Relaxed structures from a DFT study of interstitial H in amorphous InGaZnO4

They can include metastable forms and reference structures, such as a clean host or a free molecule. Learned potentials proposed many of the starting structures, and made any amorphous part.

A periodic cell (Ga24HIn24O96Zn24, charge +1), relaxed in r2SCAN:
169
Lattice="12.9318 0 0 0 12.9318 0 0 0 12.9318" pbc="T T T"
O 11.118 1.639 0.113
In 7.74 3.496 0.141
O 4.634 8.633 0.096
Zn 2.752 8.886 0.201
O 0.114 6.245 0.346
In 6.309 7.172 0.342
Zn 11.08 6.058 0.36
O 7.927 1.391 0.518
O 1.667 11.861 0.459
O 2.518 1.57 0.604
Ga 3.258 5.467 0.67
O 7.663 5.552 0.715
O 5.013 0.902 0.8
Ga 1.371 2.97 0.865
O 1.109 9.118 1.033
Ga 0.259 10.793 1.002
In 5.607 10.175 1.212
O 4.821 5.984 1.392
In 10.975 3.273 1.52
Ga 0.491 7.508 1.62
Ga 8.684 11.596 1.599
Zn 10.433 8.621 1.725
Zn 2.707 12.783 1.736
O 2.265 4.305 1.784
O 12.921 2.687 2.001
O 8.9 3.378 2.011
O 6.678 8.571 2.048
O 6.874 11.751 2.033
O 10.803 5.351 2.217
O 9.569 10.183 2.376
O 4.096 11.265 2.368
In 8.682 5.484 2.522
O 1.905 6.678 2.482
O 9.653 12.884 2.527
O 12.625 11.047 2.729
In 8.401 1.514 2.808
O 12.153 8.096 2.829
In 5.318 0.141 2.87
Zn 5.349 5.456 3.066
O 9.351 7.447 3.09
O 6.421 1.862 3.208
Ga 1.428 4.97 3.34
O 3.093 0.748 3.351
Zn 10.913 11.666 3.448
In 8.044 9.009 3.533
Ga 12.89 2.379 3.843
O 2.414 9.123 3.805
Zn 0.385 9.62 3.813
Zn 3.259 2.581 3.867
O 11.093 2.748 3.856
O 7.084 5.138 3.872
Ga 2.796 7.387 3.932
In 11.12 6.563 3.975
Ga 3.657 10.513 4.011
O 4.545 3.929 4.104
O 1.511 3.312 4.215
O 12.787 5.35 4.323
O 4.547 6.903 4.317
O 0.267 0.75 4.594
O 5.224 9.809 4.667
In 6.44 3.199 4.803
O 2.288 5.857 4.932
O 5.383 12.552 4.936
Ga 2.011 0.274 4.954
O 8.49 2.347 4.981
O 9.442 5.228 4.992
O 8.287 10.403 4.953
Ga 10.005 3.407 5.143
O 2.587 11.493 5.103
O 7.175 7.694 5.402
Ga 5.383 8.158 5.358
O 10.823 11.902 5.357
Zn 6.621 11.186 5.499
Zn 4.104 5.214 5.564
Ga 7.583 5.837 5.636
O 0.303 9.502 5.71
O 3.087 1.558 5.812
Ga 0.754 5.351 5.983
O 11.314 7.087 5.995
Zn 12.144 0.021 6.195
O 6.04 4.92 6.301
Ga 9.466 11.109 6.333
In 4.835 0.645 6.628
Zn 1.518 10.74 6.579
O 7.956 12.409 6.576
Zn 8.132 1.406 6.692
O 6.256 2.216 6.691
Ga 12.647 8.133 6.716
O 0.515 3.724 6.794
O 10.433 3.53 6.913
O 1.03 12.663 6.934
O 4.647 8.143 7.063
O 9.729 9.351 7.076
O 3.344 4.545 7.228
In 10.306 5.661 7.16
In 2.274 2.705 7.318
O 0.838 6.659 7.256
O 6.57 10.157 7.346
O 8.333 6.22 7.359
H 3.84 7.727 7.422
In 7.916 8.484 7.354
In 5.259 3.758 8.006
O 11.705 1.002 8.062
In 4.614 10.096 8.107
O 2.579 10.206 8.055
O 9.994 11.608 8.192
O 4.119 1.878 8.336
In 12.055 3.209 8.305
O 5.165 12.296 8.29
O 12.427 8.681 8.446
In 7.324 12.036 8.551
O 8.496 1.152 8.662
Zn 2.645 5.793 8.678
Zn 10.769 9.803 8.716
O 11.505 5.281 8.768
In 0.625 0.122 8.935
Ga 10.183 0.34 8.948
O 1.203 2.28 9.063
Zn 12.732 6.681 9.137
O 2.859 7.587 9.189
O 7.434 7.862 9.264
Zn 7.684 5.916 9.352
O 6.634 4.19 9.542
In 1.353 9.353 9.563
O 3.936 4.454 9.722
O 0.141 11.162 9.692
Ga 4.483 0.66 9.764
Zn 7.461 2.285 10
O 5.126 9.431 10.053
O 7.658 10.834 10.142
O 11.237 2.931 10.215
O 1.215 5.326 10.168
O 3.19 12.302 10.289
O 6.248 0.761 10.464
O 9.24 5.858 10.527
Ga 6.924 9.18 10.462
O 10.195 9.327 10.548
In 2.23 3.475 10.629
O 10.301 12.773 10.743
O 0.169 7.834 10.817
Ga 10.04 4.241 10.912
In 4.021 7.76 10.893
Ga 5.262 4.578 11.017
O 0.185 0.623 11.069
O 3.544 1.776 11.101
Zn 4.082 10.791 11.185
Zn 9.309 10.943 11.163
Zn 12.025 11.857 11.195
O 8.693 2.994 11.277
O 2.635 9.493 11.262
O 5.512 6.352 11.381
Zn 9.208 7.646 11.373
Ga 12.145 2.175 11.636
Ga 1.005 6.422 11.662
Zn 11.731 8.904 11.718
In 2.105 0.273 11.842
O 7.532 8.447 12.033
O 0.693 3.199 12.103
O 5.858 3.264 12.187
Zn 9.537 0.798 12.398
O 3.448 4.053 12.403
O 2.65 6.798 12.431
O 5.456 11.27 12.387
In 6.583 0.036 12.524
O 10.773 4.356 12.59
O 11.918 10.627 12.642
O 8.619 11.874 12.716
Ga 4.278 2.325 12.789
O 10.539 7.834 12.923

A periodic cell (Ga24HIn24O96Zn24, charge +1), relaxed in HSE06:
169
Lattice="12.9318 0 0 0 12.9318 0 0 0 12.9318" pbc="T T T"
O 11.098 1.655 0.101
In 7.712 3.495 0.15
O 4.646 8.641 0.094
Zn 2.755 8.867 0.178
O 0.13 6.286 0.33
In 6.296 7.171 0.337
Zn 11.111 6.059 0.376
O 1.691 11.861 0.449
O 7.902 1.399 0.523
O 2.484 1.565 0.591
Ga 3.257 5.458 0.673
O 7.641 5.545 0.73
O 4.983 0.921 0.828
Ga 1.38 2.999 0.845
Ga 0.287 10.797 0.994
O 1.137 9.126 1.055
In 5.596 10.175 1.229
O 4.81 5.989 1.399
In 10.971 3.279 1.509
Ga 0.503 7.522 1.627
Ga 8.659 11.598 1.603
Zn 10.435 8.623 1.72
Zn 2.755 12.806 1.707
O 2.238 4.33 1.806
O 12.915 2.7 1.974
O 8.9 3.376 1.998
O 6.679 8.58 2.036
O 6.858 11.753 2.048
O 10.795 5.349 2.224
O 9.545 10.179 2.355
O 4.103 11.262 2.392
In 8.681 5.479 2.516
O 1.878 6.686 2.525
O 9.629 12.888 2.52
O 12.62 11.045 2.709
In 8.402 1.527 2.803
O 12.145 8.093 2.817
In 5.32 0.134 2.901
Zn 5.343 5.461 3.076
O 9.343 7.438 3.081
O 6.437 1.835 3.238
O 3.11 0.758 3.352
Ga 1.406 4.973 3.363
Zn 10.914 11.681 3.423
In 8.046 8.998 3.51
Ga 12.885 2.357 3.804
O 11.092 2.737 3.839
O 2.412 9.112 3.839
Zn 0.386 9.634 3.813
Zn 3.241 2.595 3.879
O 7.089 5.131 3.865
In 11.117 6.57 3.965
Ga 2.782 7.376 3.966
Ga 3.648 10.505 4.025
O 4.556 3.918 4.11
O 1.483 3.303 4.212
O 4.532 6.894 4.346
O 12.775 5.364 4.35
O 0.277 0.742 4.573
O 5.206 9.791 4.679
In 6.447 3.197 4.799
Ga 2.022 0.28 4.931
O 2.287 5.834 4.949
O 8.276 10.362 4.945
O 8.496 2.354 4.982
O 9.444 5.224 4.974
O 5.373 12.542 4.957
Ga 10.013 3.41 5.125
O 2.58 11.5 5.102
O 10.812 11.898 5.336
O 7.156 7.675 5.414
Ga 5.369 8.15 5.383
Zn 6.614 11.163 5.484
Zn 4.112 5.197 5.572
Ga 7.593 5.826 5.628
O 0.283 9.534 5.708
O 3.076 1.543 5.838
Ga 0.752 5.361 6
O 11.275 7.133 5.969
Zn 12.145 0.006 6.169
O 6.07 4.889 6.299
Ga 9.466 11.096 6.307
O 7.969 12.388 6.549
In 4.829 0.633 6.641
Zn 1.521 10.751 6.588
Zn 8.115 1.382 6.674
O 6.246 2.197 6.671
Ga 12.614 8.167 6.7
O 0.554 3.751 6.842
O 10.473 3.555 6.88
O 0.997 12.66 6.947
In 10.331 5.673 7.125
O 4.631 8.168 7.078
O 9.705 9.357 7.077
O 3.389 4.516 7.247
O 0.8 6.705 7.221
In 2.288 2.701 7.339
O 8.364 6.213 7.339
In 7.908 8.476 7.326
O 6.568 10.15 7.342
H 3.881 7.74 7.54
In 5.282 3.723 7.994
O 11.679 1.022 8.074
In 4.62 10.102 8.12
O 2.592 10.208 8.06
O 9.986 11.606 8.178
O 4.139 1.863 8.344
In 12.049 3.231 8.303
O 5.198 12.297 8.298
O 12.432 8.723 8.433
In 7.347 11.977 8.502
O 8.476 1.119 8.656
O 11.526 5.304 8.723
Zn 2.726 5.752 8.732
Zn 10.745 9.793 8.715
In 0.578 0.15 8.925
Ga 10.169 0.327 8.946
O 1.21 2.272 9.065
Zn 12.774 6.689 9.099
O 2.931 7.564 9.15
O 7.419 7.854 9.221
Zn 7.731 5.916 9.312
O 6.642 4.189 9.519
In 1.357 9.383 9.556
O 0.185 11.196 9.711
Ga 4.495 0.663 9.787
O 3.949 4.411 9.75
Zn 7.479 2.249 10.009
O 5.139 9.428 10.052
O 7.654 10.819 10.119
O 11.231 2.962 10.214
O 1.248 5.332 10.17
O 3.236 12.299 10.333
Ga 6.936 9.157 10.438
O 6.223 0.799 10.533
O 9.254 5.856 10.518
In 2.221 3.468 10.648
O 10.19 9.335 10.554
O 10.297 12.763 10.739
O 0.194 7.844 10.787
Ga 10.026 4.242 10.936
In 4.033 7.761 10.88
Ga 5.323 4.582 10.971
O 0.18 0.641 11.069
O 3.521 1.777 11.105
O 2.652 9.467 11.237
Zn 4.108 10.776 11.201
Zn 9.286 10.953 11.16
Zn 12.031 11.866 11.197
O 8.664 3.021 11.29
O 5.496 6.348 11.384
Zn 9.219 7.638 11.387
Ga 12.133 2.186 11.63
Ga 1.023 6.441 11.648
Zn 11.735 8.901 11.704
In 2.092 0.269 11.829
O 7.523 8.414 12.006
O 0.67 3.211 12.096
O 5.817 3.316 12.222
Zn 9.53 0.775 12.427
O 2.664 6.793 12.429
O 5.456 11.279 12.427
O 3.353 4.009 12.46
In 6.549 0.053 12.558
O 10.77 4.367 12.6
O 11.957 10.62 12.63
O 8.603 11.884 12.725
Ga 4.25 2.329 12.787
O 10.551 7.83 12.918

A periodic cell (Ga24HIn24O96Zn24, charge -1), relaxed in r2SCAN:
169
Lattice="12.9318 0 0 0 12.9318 0 0 0 12.9318" pbc="T T T"
O 10.533 7.853 0.032
O 11.169 1.611 0.125
In 7.878 3.557 0.056
O 4.573 8.63 0.151
Zn 2.708 9.047 0.201
Zn 11.078 6.053 0.313
O 0.12 6.218 0.304
O 8.003 1.427 0.435
In 6.378 7.164 0.371
O 1.656 11.843 0.505
O 2.56 1.521 0.627
Ga 3.271 5.476 0.69
O 7.794 5.594 0.711
O 5.099 0.99 0.856
Ga 1.436 2.948 0.862
O 1.008 9.109 0.94
Ga 0.216 10.817 1.041
In 5.597 10.222 1.102
O 4.911 5.873 1.323
In 11.057 3.298 1.464
Ga 0.522 7.466 1.585
Ga 8.683 11.575 1.57
O 2.328 4.258 1.814
Zn 10.44 8.593 1.794
Zn 2.667 12.794 1.797
O 6.803 8.674 1.881
O 6.851 11.818 1.886
O 0.041 2.669 2.009
O 8.983 3.368 1.955
O 10.849 5.352 2.171
O 4.088 11.312 2.287
O 1.985 6.658 2.379
O 9.565 10.187 2.398
O 9.641 12.869 2.499
In 8.729 5.448 2.568
In 8.467 1.552 2.814
O 12.192 8.044 2.82
O 12.594 11.013 2.771
In 5.321 0.139 2.909
Zn 5.307 5.372 3.074
O 9.382 7.45 3.107
O 6.494 1.807 3.279
Ga 1.511 4.958 3.335
O 3.103 0.75 3.403
In 8.005 8.989 3.542
Zn 10.865 11.631 3.469
O 2.4 9.097 3.657
O 7.087 5.03 3.827
Ga 2.923 7.384 3.827
Zn 0.398 9.551 3.803
Ga 12.911 2.365 3.864
O 11.125 2.766 3.897
Ga 3.651 10.47 3.902
Zn 3.279 2.576 3.981
In 11.149 6.52 3.996
O 4.688 6.989 4.024
O 4.536 3.934 4.215
O 1.517 3.306 4.267
O 12.853 5.352 4.275
O 5.263 9.745 4.355
O 0.264 0.728 4.624
In 6.425 3.18 4.849
O 2.365 5.867 4.846
O 9.457 5.206 4.851
Ga 1.995 0.215 5.012
O 8.565 2.322 5.048
O 8.198 10.416 4.97
O 2.567 11.418 5.019
O 5.38 12.507 4.964
Ga 10.058 3.445 5.207
O 7.251 7.612 5.234
Ga 5.436 8.204 5.35
O 10.723 11.942 5.352
Ga 7.643 5.78 5.56
Zn 6.461 11.027 5.595
Zn 4.196 5.555 5.741
O 0.337 9.413 5.694
O 3.072 1.49 5.874
Ga 0.834 5.323 5.921
O 11.4 7.005 6.021
Zn 12.125 12.88 6.234
O 6.112 4.875 6.301
Ga 9.385 11.132 6.376
Zn 1.583 10.642 6.548
Zn 8.098 1.266 6.645
O 4.296 7.424 6.567
In 4.843 0.604 6.664
O 6.282 2.158 6.713
Ga 12.751 8.047 6.749
O 0.542 3.744 6.825
O 7.804 12.246 6.79
O 10.566 3.725 6.944
O 6.043 9.479 6.925
O 1.051 12.544 6.913
O 9.609 9.4 7.114
O 0.913 6.589 7.235
In 7.871 8.389 7.245
In 2.32 2.755 7.323
O 3.328 4.593 7.258
O 8.346 6.167 7.29
In 10.382 5.785 7.418
O 11.818 1.005 8.019
In 5.258 3.809 8.006
O 2.565 10.032 8.036
In 4.276 8.88 8.051
O 10.221 11.663 8.106
O 4.129 1.954 8.343
In 12.145 3.173 8.364
O 12.476 8.75 8.423
O 5.197 12.417 8.378
Zn 2.393 5.932 8.53
O 8.601 1.188 8.634
H 10.423 7.319 8.599
Zn 10.759 9.834 8.68
In 7.23 12.335 8.84
In 0.786 0.08 8.941
Ga 10.299 0.368 8.937
O 1.281 2.251 9.078
O 7.274 7.793 9.135
O 11.415 5.071 9.217
Zn 7.757 5.92 9.331
O 2.983 7.59 9.279
Zn 11.881 7.035 9.443
O 6.719 4.202 9.501
In 1.307 9.357 9.59
Ga 4.491 0.708 9.735
O 0.163 11.166 9.712
O 4.058 4.427 9.763
O 7.736 10.715 9.944
Zn 7.579 2.372 9.962
O 5.091 9.337 10.004
O 11.238 2.665 10.191
O 1.324 5.276 10.164
O 3.065 12.383 10.168
Ga 6.899 9.125 10.35
O 6.363 0.786 10.444
In 2.347 3.483 10.623
O 9.209 5.909 10.617
O 10.255 9.329 10.552
Ga 10.246 4.303 10.74
O 10.288 12.73 10.722
O 0.072 7.816 10.855
Zn 4.08 10.831 10.887
Ga 5.403 4.598 10.985
O 0.246 0.579 11.085
In 4.031 7.733 11.068
Zn 9.289 10.91 11.126
O 3.657 1.74 11.15
O 8.809 3.12 11.187
Zn 12.038 11.87 11.181
O 2.621 9.548 11.25
O 5.584 6.361 11.426
Zn 9.207 7.674 11.422
Ga 12.209 2.128 11.641
Ga 0.995 6.364 11.598
Zn 11.727 8.973 11.842
In 2.153 0.256 11.88
O 7.509 8.484 11.956
O 0.766 3.143 12.092
O 5.943 3.309 12.193
O 5.367 11.347 12.252
Zn 9.592 0.775 12.375
O 2.623 6.777 12.429
O 3.438 4.007 12.467
O 10.919 4.35 12.477
In 6.596 0.057 12.581
O 11.863 10.713 12.687
O 8.61 11.838 12.679
Ga 4.359 2.369 12.817

A periodic cell (Ga24HIn24O96Zn24, charge -1), relaxed in HSE06:
169
Lattice="12.9318 0 0 0 12.9318 0 0 0 12.9318" pbc="T T T"
O 10.533 7.852 0.029
O 11.161 1.627 0.107
In 7.856 3.544 0.059
O 4.599 8.626 0.146
Zn 2.722 9.006 0.191
Zn 11.103 6.06 0.33
O 0.131 6.266 0.302
O 7.985 1.425 0.42
In 6.376 7.156 0.37
O 1.664 11.872 0.493
O 2.55 1.537 0.604
Ga 3.286 5.467 0.682
O 7.772 5.571 0.727
O 5.075 0.977 0.856
Ga 1.426 2.958 0.855
O 1.05 9.125 0.987
Ga 0.248 10.826 1.04
In 5.607 10.207 1.128
O 4.908 5.881 1.333
In 11.048 3.306 1.439
Ga 0.53 7.487 1.604
Ga 8.671 11.579 1.582
O 2.294 4.288 1.795
Zn 10.433 8.591 1.794
Zn 2.735 12.812 1.756
O 8.986 3.356 1.942
O 6.805 8.663 1.892
O 6.848 11.81 1.907
O 0.021 2.677 1.99
O 10.837 5.345 2.174
O 4.103 11.304 2.305
O 1.967 6.67 2.419
O 9.551 10.186 2.395
O 9.627 12.879 2.497
In 8.728 5.437 2.565
In 8.484 1.566 2.84
O 12.181 8.042 2.821
O 12.592 11.012 2.759
In 5.342 0.128 2.927
Zn 5.309 5.38 3.084
O 9.377 7.44 3.104
O 6.515 1.787 3.293
Ga 1.5 4.969 3.339
O 3.123 0.757 3.394
In 8.012 8.976 3.543
Zn 10.86 11.631 3.451
O 2.4 9.095 3.7
Ga 12.898 2.363 3.841
O 7.093 5.02 3.827
Zn 0.394 9.559 3.81
O 11.118 2.76 3.903
Ga 2.912 7.381 3.861
Ga 3.643 10.472 3.916
Zn 3.267 2.585 3.989
In 11.144 6.519 3.993
O 4.673 6.98 4.045
O 1.5 3.306 4.235
O 4.546 3.924 4.209
O 12.845 5.358 4.282
O 5.243 9.739 4.377
O 0.271 0.733 4.603
In 6.423 3.179 4.843
O 9.453 5.207 4.834
O 2.353 5.858 4.864
Ga 2.002 0.227 4.972
O 8.186 10.397 4.965
O 2.566 11.436 5.025
O 5.381 12.509 4.975
O 8.569 2.328 5.056
Ga 10.057 3.455 5.206
O 7.242 7.603 5.235
O 10.705 11.934 5.337
Ga 5.433 8.2 5.358
Ga 7.643 5.775 5.557
Zn 6.455 11.014 5.599
O 0.329 9.427 5.701
Zn 4.198 5.554 5.751
O 3.052 1.487 5.881
Ga 0.819 5.323 5.928
O 11.402 7.017 6.008
Zn 12.115 12.869 6.201
O 6.119 4.861 6.301
Ga 9.379 11.119 6.368
Zn 8.074 1.252 6.64
O 4.296 7.425 6.573
Zn 1.579 10.663 6.558
In 4.829 0.612 6.657
O 6.265 2.153 6.69
Ga 12.747 8.061 6.747
O 0.553 3.744 6.833
O 7.81 12.23 6.798
O 10.575 3.762 6.93
O 6.04 9.46 6.936
O 1.011 12.548 6.922
O 9.582 9.394 7.112
O 0.888 6.588 7.242
In 7.86 8.375 7.239
In 2.321 2.752 7.333
O 3.337 4.577 7.263
O 8.355 6.165 7.278
In 10.388 5.813 7.416
O 11.774 1.026 8.015
In 5.252 3.799 8.004
O 2.564 10.004 8.028
In 4.275 8.87 8.056
O 10.242 11.648 8.088
O 4.129 1.951 8.338
In 12.126 3.193 8.349
O 12.493 8.766 8.424
O 5.201 12.438 8.357
Zn 2.399 5.935 8.53
O 8.579 1.163 8.641
H 10.457 7.329 8.583
Zn 10.738 9.803 8.673
In 7.209 12.325 8.836
In 0.686 0.125 8.913
Ga 10.272 0.342 8.926
O 1.269 2.253 9.068
O 7.294 7.792 9.131
O 11.433 5.081 9.195
Zn 7.759 5.911 9.322
O 3.022 7.574 9.279
Zn 11.969 7.005 9.41
O 6.702 4.193 9.492
In 1.319 9.391 9.595
Ga 4.495 0.707 9.74
O 0.208 11.202 9.726
O 4.051 4.41 9.763
O 7.721 10.721 9.944
Zn 7.577 2.363 9.977
O 5.104 9.317 10.001
O 11.239 2.699 10.186
O 1.336 5.295 10.183
O 3.157 12.36 10.247
Ga 6.908 9.116 10.345
O 6.352 0.774 10.455
In 2.338 3.494 10.627
O 9.225 5.911 10.59
O 10.246 9.337 10.555
Ga 10.245 4.315 10.746
O 10.293 12.722 10.713
O 0.099 7.837 10.847
Zn 4.123 10.8 10.937
Ga 5.393 4.583 10.979
O 0.242 0.603 11.074
O 3.632 1.762 11.132
In 4.05 7.723 11.062
Zn 9.275 10.918 11.123
O 8.793 3.152 11.192
O 2.64 9.52 11.246
Zn 12.049 11.879 11.187
O 5.572 6.34 11.437
Zn 9.213 7.67 11.416
Ga 12.203 2.149 11.63
Ga 1.015 6.396 11.605
Zn 11.719 8.97 11.83
In 2.142 0.266 11.856
O 7.505 8.457 11.947
O 0.763 3.15 12.086
O 5.929 3.303 12.195
O 5.423 11.314 12.29
Zn 9.593 0.754 12.396
O 2.64 6.785 12.441
O 3.438 4.006 12.467
O 10.937 4.365 12.472
In 6.587 0.053 12.596
O 11.91 10.704 12.678
O 8.618 11.842 12.695
Ga 4.343 2.357 12.801

A periodic cell (Ga24HIn24O96Zn24, charge -1), relaxed in r2SCAN:
169
Lattice="12.9318 0 0 0 12.9318 0 0 0 12.9318" pbc="T T T"
O 11.105 1.678 0.106
O 10.573 7.963 0.081
In 7.763 3.537 0.155
Zn 2.658 9.661 0.23
Zn 11.002 6.114 0.253
O 0.056 6.219 0.315
O 4.399 8.745 0.254
In 6.335 7.18 0.405
O 1.773 11.631 0.502
O 2.399 1.416 0.637
O 7.877 1.433 0.589
O 7.75 5.606 0.699
Ga 1.504 3.015 0.835
Ga 3.214 5.472 0.823
O 5.002 0.992 0.883
O 0.973 9.098 0.933
Ga 0.148 10.78 1.042
In 5.612 10.236 1.067
O 4.896 5.857 1.338
In 11.04 3.357 1.436
Ga 8.667 11.621 1.545
Ga 0.515 7.466 1.594
Zn 2.683 12.773 1.808
Zn 10.485 8.636 1.867
O 6.748 8.661 1.911
O 6.822 11.819 1.879
O 0.054 2.769 1.955
O 8.963 3.398 1.971
O 2.397 4.197 2.002
O 10.849 5.397 2.141
O 4.07 11.296 2.3
O 1.944 6.603 2.398
O 9.51 10.21 2.388
In 8.732 5.481 2.542
O 9.616 12.881 2.514
In 8.431 1.564 2.808
O 12.536 11.018 2.761
In 5.299 0.139 2.94
O 12.201 8.034 2.871
Zn 5.3 5.383 3.095
O 9.383 7.47 3.133
O 6.446 1.828 3.285
O 3.107 0.763 3.417
Ga 1.458 4.909 3.447
In 7.983 9.005 3.542
Zn 10.825 11.665 3.491
O 2.341 9.075 3.715
Ga 12.9 2.303 3.776
O 11.108 2.708 3.765
O 7.087 5.061 3.801
Ga 2.87 7.359 3.838
Zn 0.351 9.559 3.819
Zn 3.259 2.612 3.947
Ga 3.616 10.445 3.905
O 4.637 6.985 4.047
In 11.116 6.516 4.057
O 1.464 3.234 4.314
O 4.53 3.956 4.279
O 12.82 5.371 4.378
O 5.224 9.745 4.387
O 0.253 0.685 4.581
In 6.448 3.201 4.846
O 9.461 5.146 4.808
O 2.336 5.868 4.909
Ga 1.994 0.228 5.03
O 8.556 2.291 5.002
O 8.193 10.381 5.028
O 2.54 11.416 5.008
O 5.391 12.504 4.984
Ga 10.078 3.38 5.103
O 7.214 7.641 5.181
Ga 5.411 8.2 5.361
O 10.694 11.971 5.375
Ga 7.685 5.827 5.52
Zn 6.448 11.016 5.62
Zn 4.222 5.55 5.731
O 0.165 9.521 5.712
O 3.088 1.485 5.903
Ga 0.803 5.471 6.034
O 11.272 6.955 6.121
Zn 12.135 12.874 6.232
O 6.221 4.868 6.3
Ga 9.384 11.134 6.414
Zn 1.551 10.631 6.529
Zn 8.131 1.26 6.623
O 4.357 7.373 6.624
In 4.859 0.608 6.674
O 6.312 2.155 6.717
Ga 12.537 8.143 6.739
O 10.657 3.531 6.812
O 7.794 12.253 6.804
O 0.69 3.861 6.888
O 1.066 12.556 6.897
O 6.022 9.487 6.951
O 8.422 6.336 7.186
O 0.913 6.827 7.241
In 7.864 8.427 7.216
O 9.63 9.406 7.165
In 2.399 2.803 7.333
O 3.502 4.601 7.313
In 10.278 5.506 7.482
O 11.857 0.997 8.031
In 5.383 3.785 7.984
O 2.526 9.986 8.014
In 4.261 8.85 8.08
O 10.194 11.682 8.136
In 12.21 3.166 8.294
O 4.179 2.01 8.366
O 5.183 12.44 8.407
O 12.349 8.68 8.483
O 8.6 1.219 8.622
Zn 10.745 9.855 8.747
O 11.8 5.21 8.817
Zn 2.884 5.812 8.778
In 0.845 0.086 8.934
Ga 10.308 0.399 8.92
In 7.225 12.377 8.852
O 1.31 2.259 9.071
Zn -0.001 6.675 9.096
O 7.307 7.806 9.151
O 9.242 4.648 9.261
Zn 7.896 5.992 9.419
O 3.035 7.589 9.365
O 6.616 4.226 9.613
In 1.255 9.402 9.58
O 0.108 11.189 9.65
Ga 4.492 0.767 9.75
Zn 7.581 2.452 9.879
O 3.951 4.459 9.884
O 5.078 9.367 10.007
O 7.71 10.75 9.951
O 3.001 12.446 10.081
O 11.327 2.688 10.173
O 1.321 5.364 10.175
Ga 6.879 9.147 10.347
O 6.341 0.836 10.46
O 10.216 9.428 10.616
In 2.247 3.468 10.676
Ga 10.079 3.975 10.721
Zn 4.101 10.912 10.747
O 10.284 12.817 10.72
O 0.224 7.87 10.843
Ga 5.371 4.697 11.013
H 9.002 6.482 10.953
O 0.272 0.552 11.111
Zn 9.261 11.027 11.123
Zn 11.994 11.88 11.136
O 3.625 1.738 11.185
In 3.942 7.878 11.238
O 2.604 9.688 11.211
O 8.735 2.78 11.367
O 5.534 6.46 11.458
Zn 9.148 7.944 11.585
Ga 12.228 2.065 11.654
Ga 1.018 6.411 11.68
Zn 11.774 8.942 11.753
In 2.172 0.171 11.895
O 0.67 3.205 12.107
O 7.371 8.67 12.055
O 5.255 11.424 12.244
Zn 9.461 0.959 12.307
O 5.813 3.429 12.29
O 10.608 4.454 12.415
O 2.647 6.679 12.472
In 6.534 0.089 12.596
O 3.186 3.891 12.646
O 11.877 10.717 12.63
O 8.559 11.945 12.662
Ga 4.307 2.374 12.843
